Relaxed structures: Pm-3m TbHg(100) on Pm-3m PbTiO3(100)

5 cells of TbHg(100) on 4 of PbTiO3(100), with [02-1] along [010]; the film is strained by −4.9% and −4.9% in the plane and +6.5% along its normal. The learned potential PET-MAD placed the film on the substrate, for up to three pairs of terminations. DFT then relaxed up to 6 Å on each side of the interface, with the rest of the substrate held and the rest of the film rigid, and the same atoms of each slab alone.

The interface (20 Hg, 60 O, 20 Pb, 20 Tb and 20 Ti atoms), relaxed in r2SCAN+rVV10:
140
Lattice="7.8592 0 0 0 7.8592 0 0 0 48" pbc="T T F"
Pb 0.438 0.048 7.176
Pb 4.368 0.048 7.176
O 1.829 1.958 7.161
O 5.758 1.958 7.161
Pb 0.438 3.977 7.176
Pb 4.368 3.977 7.176
O 1.829 5.888 7.161
O 5.758 5.888 7.161
Ti 2.093 1.986 9.035
Ti 6.023 1.986 9.035
O 1.842 3.921 9.044
O 5.772 3.921 9.044
Ti 2.093 5.916 9.035
Ti 6.023 5.916 9.035
O 1.842 7.851 9.044
O 5.772 7.851 9.044
O 3.89 1.934 9.083
O 7.82 1.934 9.083
O 3.89 5.864 9.083
O 7.82 5.864 9.083
Pb 0.21 0.032 11.09
Pb 4.139 0.032 11.09
O 1.879 1.951 11.058
O 5.808 1.951 11.058
Pb 0.21 3.962 11.09
Pb 4.139 3.962 11.09
O 1.879 5.88 11.058
O 5.808 5.88 11.058
O 1.965 0 13.018
O 5.894 0 13.018
O 0 1.965 13.018
Ti 1.965 1.965 13.018
O 3.93 1.965 13.018
Ti 5.894 1.965 13.018
O 1.965 3.93 13.018
O 5.894 3.93 13.018
O 0 5.894 13.018
Ti 1.965 5.894 13.018
O 3.93 5.894 13.018
Ti 5.894 5.894 13.018
Pb 0 0 14.983
Pb 3.93 0 14.983
O 1.965 1.965 14.983
O 5.894 1.965 14.983
Pb 0 3.93 14.983
Pb 3.93 3.93 14.983
O 1.965 5.894 14.983
O 5.894 5.894 14.983
O 1.965 0 16.948
O 5.894 0 16.948
O 0 1.965 16.948
Ti 1.965 1.965 16.948
O 3.93 1.965 16.948
Ti 5.894 1.965 16.948
O 1.965 3.93 16.948
O 5.894 3.93 16.948
O 0 5.894 16.948
Ti 1.965 5.894 16.948
O 3.93 5.894 16.948
Ti 5.894 5.894 16.948
Pb 0 0 18.913
Pb 3.93 0 18.913
O 1.965 1.965 18.913
O 5.894 1.965 18.913
Pb 0 3.93 18.913
Pb 3.93 3.93 18.913
O 1.965 5.894 18.913
O 5.894 5.894 18.913
Ti 1.977 1.966 20.849
Ti 5.893 1.962 20.841
Ti 1.976 5.883 20.84
Ti 5.896 5.888 20.841
O 0.003 1.954 21.016
O 3.934 1.955 20.965
O 1.967 3.924 20.967
O 5.903 3.925 20.986
O 0.006 5.893 21.003
O 3.935 5.892 20.977
O 1.964 7.853 21.01
O 5.907 7.855 20.994
Pb 0.021 0.006 22.578
Pb 3.932 0.009 22.618
Pb 0.02 3.908 22.613
Pb 3.94 3.91 22.621
O 2.022 1.996 22.981
O 5.837 1.961 22.986
O 2.002 5.834 22.987
O 5.878 5.882 23
Ti 5.921 1.961 24.838
Ti 2.001 5.869 24.825
Ti 5.92 5.871 24.834
Ti 2.001 1.962 24.865
O 0.019 1.995 25.02
O 0.033 5.836 25.13
O 2.056 7.838 25.078
O 5.897 3.917 25.234
O 5.848 7.849 25.195
O 2.053 3.919 25.303
O 3.954 5.855 25.343
O 3.955 1.972 25.362
Tb 0.023 7.848 26.267
Tb 0.048 3.909 26.463
Tb 3.929 7.835 26.502
Tb 4.003 3.917 26.569
Hg 6.381 2.035 28.248
Hg 1.699 6.236 28.357
Hg 6.065 5.57 28.68
Tb 1.356 1.403 28.827
Hg 3.038 3.782 29.419
Hg 4.261 0.75 29.484
Tb 0.568 4.644 30.8
Tb 6.932 7.704 30.959
Tb 5.52 3.159 31.057
Tb 3.74 6.234 31.105
Tb 2.237 1.568 31.602
Hg 4.577 0.751 33.16
Hg 7.72 2.323 33.16
Hg 3.005 3.894 33.16
Hg 6.149 5.466 33.16
Hg 1.433 7.038 33.16
Tb 2.219 1.537 35.128
Tb 5.363 3.109 35.128
Tb 0.647 4.68 35.128
Tb 3.791 6.252 35.128
Tb 6.935 7.824 35.128
Hg 4.579 0.757 37.123
Hg 7.723 2.328 37.123
Hg 3.007 3.9 37.123
Hg 6.151 5.472 37.123
Hg 1.436 7.044 37.123
Tb 2.219 1.533 39.08
Tb 5.363 3.104 39.08
Tb 0.647 4.676 39.08
Tb 3.791 6.248 39.08
Tb 6.935 7.82 39.08
Hg 4.575 0.748 40.89
Hg 7.719 2.32 40.89
Hg 3.003 3.891 40.89
Hg 6.147 5.463 40.89
Hg 1.432 7.035 40.89

The strained slab of Pm-3m TbHg(100) alone (20 Hg and 20 Tb atoms), relaxed in r2SCAN+rVV10:
40
Lattice="7.8592 0 0 0 7.8592 0 0 0 26.88" pbc="T T F"
Tb 2.37 1.364 6.706
Tb 5.508 2.938 6.701
Tb 0.793 4.506 6.704
Tb 3.936 6.079 6.708
Tb 7.08 7.652 6.703
Hg 4.726 0.583 8.56
Hg 0.008 2.152 8.554
Hg 3.152 3.724 8.562
Hg 6.296 5.297 8.559
Hg 1.577 6.869 8.557
Tb 2.364 1.364 10.569
Tb 5.51 2.937 10.568
Tb 0.793 4.508 10.567
Tb 3.937 6.082 10.568
Tb 7.081 7.652 10.569
Hg 4.723 0.58 12.507
Hg 0.007 2.152 12.507
Hg 3.151 3.724 12.507
Hg 6.294 5.295 12.507
Hg 1.579 6.867 12.507
Tb 2.365 1.366 14.475
Tb 5.508 2.938 14.475
Tb 0.793 4.51 14.475
Tb 3.937 6.081 14.475
Tb 7.08 7.653 14.475
Hg 4.725 0.586 16.47
Hg 0.01 2.158 16.47
Hg 3.153 3.729 16.47
Hg 6.297 5.301 16.47
Hg 1.581 6.873 16.47
Tb 2.365 1.362 18.427
Tb 5.508 2.934 18.427
Tb 0.793 4.506 18.427
Tb 3.937 6.077 18.427
Tb 7.08 7.649 18.427
Hg 4.721 0.577 20.237
Hg 0.006 2.149 20.237
Hg 3.149 3.72 20.237
Hg 6.293 5.292 20.237
Hg 1.577 6.864 20.237
